Relaxed surfaces of SrW2O6 (Pnma)

Miller indices refer to the conventional cell with roughly a = 10.6 Å, b = 7.5 Å, c = 5.6 Å. A slab's termination, or an adsorbate's site, needn't be the most stable one. Unless it was free, the lattice is the bulk crystal's, which may come from another functional.

A (101) slab (72 O, 12 Sr and 24 W atoms), relaxed in r2SCAN with the first 44 atoms held:
108
Lattice="7.6062 0 0 0 12.41 0 0 0 30.2619" pbc="T T F"
Sr 1.902 10.708 12.171
O 0.232 8.43 12.325
O 3.571 8.43 12.325
Sr 1.902 4.311 12.548
Sr 5.705 5.559 12.707
O 4.035 1.441 12.93
O 7.374 1.441 12.93
Sr 5.705 11.573 13.085
O 4.016 4.058 13.914
O 7.393 4.058 13.914
O 5.705 8.832 13.94
O 0.213 10.621 14.095
O 3.59 10.621 14.095
W 3.814 8.624 14.2
W 7.595 8.624 14.2
O 1.902 2.318 14.384
O 1.902 8.472 14.485
O 4.035 6.78 14.636
O 7.374 6.78 14.636
W 3.814 2.178 14.675
W 7.595 2.178 14.675
O 5.705 2.091 14.996
O 1.902 5.24 15.266
O 0.232 0.55 15.626
O 3.571 0.55 15.626
W 0.011 5.152 15.587
W 3.792 5.152 15.587
O 5.705 11.269 15.777
O 5.705 5.013 15.877
W 0.011 11.117 16.062
W 3.792 11.117 16.062
O 4.016 9.12 16.167
O 7.393 9.12 16.167
O 0.213 3.273 16.348
O 3.59 3.273 16.348
O 1.902 10.909 16.322
Sr 1.902 8.168 17.177
O 0.232 5.89 17.332
O 3.571 5.89 17.332
Sr 1.902 1.771 17.555
Sr 5.705 3.02 17.713
O 4.035 11.311 17.937
O 7.374 11.311 17.937
Sr 5.705 9.033 18.091
O 4.125 4.026 8.003
O 7.284 4.026 8.003
Sr 5.705 8.299 8.213
Sr 5.705 2.145 8.268
O 5.705 11.444 8.814
O 0.131 0.923 8.858
O 3.672 0.923 8.858
O 4.039 6.644 8.958
O 7.371 6.644 8.958
O 1.902 4.899 9.44
O 1.902 11.289 9.465
W 3.827 11.513 9.457
W 7.583 11.513 9.457
W 0 4.733 9.572
W 3.803 4.733 9.572
O 3.983 9.407 9.617
O 7.427 9.407 9.617
O 5.705 4.706 10.077
O 1.902 7.85 10.32
O 0.228 3.168 10.631
O 3.575 3.168 10.631
W 0.048 7.738 10.573
W 3.755 7.738 10.573
O 5.705 1.326 10.72
O 5.705 7.675 10.815
W 0.019 1.17 10.923
W 3.784 1.17 10.923
O 1.902 1.005 11.181
O 0.199 5.916 11.344
O 3.604 5.916 11.344
O 4.04 11.515 11.358
O 7.369 11.515 11.358
O 4.002 1.415 18.918
O 7.407 1.415 18.918
O 0.237 8.225 18.903
O 3.566 8.225 18.903
O 5.705 6.326 19.08
W 3.822 6.161 19.339
W 7.587 6.161 19.339
O 1.902 12.066 19.447
O 1.902 6.005 19.542
O 4.031 4.163 19.631
O 7.378 4.163 19.631
W 3.851 12.002 19.689
W 7.558 12.002 19.689
O 5.705 11.89 19.942
O 1.902 2.624 20.185
O 0.18 10.334 20.644
O 3.623 10.334 20.644
W 0 2.598 20.69
W 3.803 2.598 20.69
O 5.705 2.432 20.822
W 0.024 8.227 20.805
W 3.779 8.227 20.805
O 5.705 8.451 20.797
O 0.236 0.687 21.304
O 3.567 0.687 21.304
O 3.934 6.408 21.404
O 7.475 6.408 21.404
O 1.902 8.297 21.448
Sr 1.902 5.186 21.994
Sr 1.902 11.441 22.049
O 0.322 3.305 22.259
O 3.481 3.305 22.259

A (010) slab (48 O, 8 Sr and 16 W atoms), relaxed in r2SCAN with the first 28 atoms held:
72
Lattice="5.614 0 0 0 11.0675 0 0 0 28.9431" pbc="T T F"
O 1.263 0.201 11.522
O 1.544 5.735 11.522
W 5.348 1.532 11.725
W 2.541 4.001 11.746
W 3.073 7.066 11.725
W 0.266 9.535 11.746
O 4.07 5.333 11.949
O 4.351 10.867 11.949
O 3.763 2.554 11.968
O 4.658 8.088 11.968
Sr 2.595 0.592 13.637
O 0.056 1.539 13.637
O 2.215 4.069 13.637
Sr 0.212 6.126 13.637
O 2.751 7.073 13.637
O 0.592 9.602 13.637
O 3.763 2.554 15.306
O 4.07 5.333 15.325
O 4.658 8.088 15.306
O 4.351 10.867 15.325
W 5.348 1.532 15.549
W 2.541 4.001 15.528
W 3.073 7.066 15.549
W 0.266 9.535 15.528
O 1.263 0.201 15.752
O 0.956 2.98 15.771
O 1.544 5.735 15.752
O 1.851 8.513 15.771
O 4.006 5.362 7.542
O 4.415 10.895 7.542
O 3.947 2.619 7.643
O 4.474 8.153 7.643
O 1.25 0.088 7.907
O 1.557 5.622 7.907
W 5.41 1.463 8
O 1.109 2.855 7.966
W 2.663 3.972 7.985
W 3.011 6.996 8
O 1.698 8.388 7.966
W 0.144 9.506 7.985
Sr 5.464 5.028 9.743
Sr 2.957 10.561 9.743
O 5.06 1.489 9.79
O 2.873 3.937 9.799
O 3.361 7.023 9.79
O 5.548 9.471 9.799
O 0.954 2.982 11.49
O 1.853 8.516 11.49
O 4.933 1.457 17.413
O 2.91 4.002 17.413
Sr 5.365 4.95 17.411
O 3.488 6.991 17.413
O 5.511 9.536 17.413
Sr 3.056 10.484 17.411
O 0.915 3.029 18.898
O 1.892 8.562 18.898
O 1.251 0.252 18.992
O 1.556 5.786 18.992
W 5.34 1.592 19.37
W 2.475 4.038 19.405
W 3.081 7.125 19.37
W 0.332 9.572 19.405
O 4.049 5.349 19.553
O 4.372 10.883 19.553
O 3.717 2.577 19.664
O 4.704 8.111 19.664
Sr 2.47 0.585 21.028
Sr 0.337 6.119 21.028
O 0.225 1.581 21.087
O 1.938 4.172 21.097
O 2.582 7.115 21.087
O 0.869 9.705 21.097
